Relaxed surfaces of AlWO4 (C2/m)

Miller indices refer to the conventional cell with roughly a = 9.1 Å, b = 5.7 Å, c = 4.5 Å, beta = 92.3°. A slab's termination, or an adsorbate's site, needn't be the most stable one. Unless it was free, the lattice is the bulk crystal's, which may come from another functional.

A (20-1) slab (8 Al, 32 O and 8 W atoms), relaxed in r2SCAN+rVV10+U:
48
Lattice="5.719 0 0 -2.8595 6.3048 0 0 0 27.5525" pbc="T T F"
O 0.816 0.291 7.301
O 0.817 6.128 7.515
O -0.656 4.269 8.677
O 2.289 4.269 8.678
W -0.731 6.212 8.671
W 2.364 6.212 8.671
O -0.609 1.901 8.756
O 2.244 1.901 8.756
Al 0.817 3.09 8.89
Al 3.677 3.03 9.065
O 0.816 6.3 10.044
O -2.043 6.287 10.181
O 0.817 3.189 10.684
O 3.677 3.144 10.875
Al 3.677 0.041 11.889
O 2.219 1.263 12.061
O 5.134 1.263 12.061
O -0.594 5.062 12.073
O 2.228 5.062 12.074
Al -2.042 6.287 12.087
W -0.489 3.162 12.172
W 2.123 3.162 12.172
O 3.677 3.175 13.454
O 0.817 3.141 13.65
O 3.676 0.039 13.821
O 0.817 0.004 14.017
W 2.37 0.017 15.299
W 4.982 0.018 15.299
O -0.641 1.917 15.41
O 2.275 1.917 15.41
Al 3.677 3.198 15.384
O -0.594 4.422 15.397
O 2.228 4.422 15.397
Al 0.818 3.139 15.581
O 0.817 0.036 16.596
O 0.817 6.295 16.786
O 3.676 3.197 17.289
O 0.816 3.184 17.426
Al 0.817 0.149 18.405
Al 3.677 0.089 18.581
O 2.25 1.278 18.715
O 5.103 1.278 18.715
W -0.731 3.272 18.8
W 2.364 3.272 18.8
O -0.656 5.216 18.794
O 2.289 5.215 18.793
O 0.817 3.356 19.956
O 3.675 2.888 20.169

A (31-1) slab (10 Al, 40 O and 10 W atoms), relaxed in r2SCAN+rVV10+U:
60
Lattice="6.9229 0 0 0.5128 7.2917 0 0 0 26.7751" pbc="T T F"
O 5.613 1.523 7.387
O 7.045 3.845 7.578
W 5.353 3.428 8.204
O 3.368 2.699 8.263
Al 1.664 3.312 8.302
O 4.643 5.093 8.671
O 0.494 6.689 8.771
O 1.197 1.718 8.905
W 6.218 1.14 9.104
Al 2.858 1.217 9.509
O 4.509 0.44 9.583
O 1.721 4.354 9.704
O 5.755 2.909 9.979
O 2.855 6.792 10.042
Al 4.577 6.021 10.262
W 1.123 6.07 10.511
O 6.301 5.362 10.817
O 6.917 0.553 11.045
O 2.874 2.078 11.083
O 4.008 4.507 11.262
W 2.232 3.934 11.616
Al 5.716 3.823 11.718
O 0.544 3.111 11.949
O 4.575 6.942 12.045
O 5.208 2.162 12.441
O 1.675 5.667 12.385
Al 6.951 1.431 12.686
W 3.521 1.373 12.875
O 1.746 0.766 13.153
O 2.891 3.243 13.387
O 5.734 4.677 13.388
O 6.879 7.155 13.622
W 5.104 6.548 13.9
Al 1.674 6.489 14.089
O 3.417 5.758 14.334
O 6.95 2.253 14.39
O 4.05 0.978 14.73
O 1.158 4.809 14.827
Al 2.909 4.097 15.057
W 6.393 3.987 15.159
O 4.617 3.413 15.513
O 1.195 0.076 15.731
O 5.751 5.842 15.692
O 2.324 2.558 15.958
W 0.579 1.851 16.264
Al 4.048 1.899 16.513
O 5.77 1.128 16.733
O 2.87 5.011 16.796
O 6.904 3.567 17.071
O 3.603 0.189 17.192
Al 5.767 6.703 17.266
W 2.407 6.78 17.671
O 0.505 6.202 17.87
O 1.208 1.231 18.004
O 3.982 2.827 18.104
Al 6.961 4.608 18.473
O 5.257 5.221 18.512
W 3.271 4.492 18.571
O 1.58 4.075 19.197
O 3.012 6.397 19.388

A (11-1) slab (8 Al, 32 O and 8 W atoms), relaxed in r2SCAN+rVV10+U:
48
Lattice="5.3707 0 0 2.1729 6.5731 0 0 0 27.4568" pbc="T T F"
O 2.195 0.955 7.329
O 4.802 1.599 7.635
W 3.023 2.464 8.009
O 1.622 3.678 8.034
O 4.237 4.151 8.136
Al 4.18 5.957 8.185
O 5.747 5.962 9.026
W 4.579 1.005 9.441
Al 5.825 4.127 9.366
O 2.949 6.322 9.377
O 2.909 2.046 9.84
O 5.708 2.373 10.079
O 1.834 4.233 10.727
O 4.59 4.529 10.874
Al 1.748 2.426 11.331
W 2.981 5.622 11.31
O 4.617 0.274 11.4
O 1.901 0.573 11.721
O 3.331 2.511 12.363
Al 3.46 0.67 12.805
O 5.999 2.809 12.751
W 4.405 4.035 12.791
O 2.782 5.111 13.19
O 5.561 5.424 13.372
O 4.875 0.734 14.085
O 2.283 1.046 14.267
W 6.031 2.122 14.665
O 4.437 3.348 14.705
Al 6.975 5.487 14.652
O 1.734 3.646 15.094
O 3.164 5.584 15.735
W 2.084 0.535 16.146
Al 3.317 3.731 16.126
O 5.819 5.883 16.057
O 5.845 1.628 16.583
O 3.231 1.925 16.73
O 4.728 3.784 17.378
O 2.156 4.111 17.617
W 5.857 5.153 18.016
Al 4.61 2.03 18.091
O 4.288 6.408 18.08
O 4.689 0.195 18.431
Al 0.885 0.2 19.271
O 0.828 2.006 19.321
O 3.443 2.479 19.423
W 2.042 3.693 19.448
O 5.634 4.558 19.821
O 2.869 5.202 20.128

A (100) slab (6 Al, 24 O and 6 W atoms), relaxed in r2SCAN+rVV10+U:
36
Lattice="4.5524 0 0 0 5.719 0 0 0 28.1735" pbc="T T F"
O 1.057 1.438 8.034
O 1.057 4.281 8.034
Al 1.892 0 8.418
O 3.317 2.859 8.61
O 3.543 0 8.677
W 4.498 1.626 9.488
W 4.498 4.093 9.488
O 1.133 0 10.194
O 1.073 2.859 10.513
O 3.278 1.42 10.971
O 3.278 4.299 10.971
Al 2.328 0 11.722
Al 2.416 2.859 11.891
O 1.446 1.4 12.655
O 1.446 4.319 12.655
O 3.62 0 13.111
O 3.748 2.859 13.241
W 0.18 1.305 14.087
W 0.18 4.414 14.087
O 1.165 2.859 14.933
O 1.293 0 15.063
O 3.468 1.4 15.519
O 3.468 4.319 15.519
Al 2.497 2.859 16.282
Al 2.586 0 16.451
O 1.635 1.42 17.203
O 1.635 4.299 17.203
O 3.84 2.859 17.661
O 3.78 0 17.98
W 0.416 1.626 18.685
W 0.416 4.093 18.685
O 1.37 0 19.497
O 1.596 2.859 19.563
Al 3.021 0 19.756
O 3.856 1.438 20.139
O 3.856 4.281 20.139
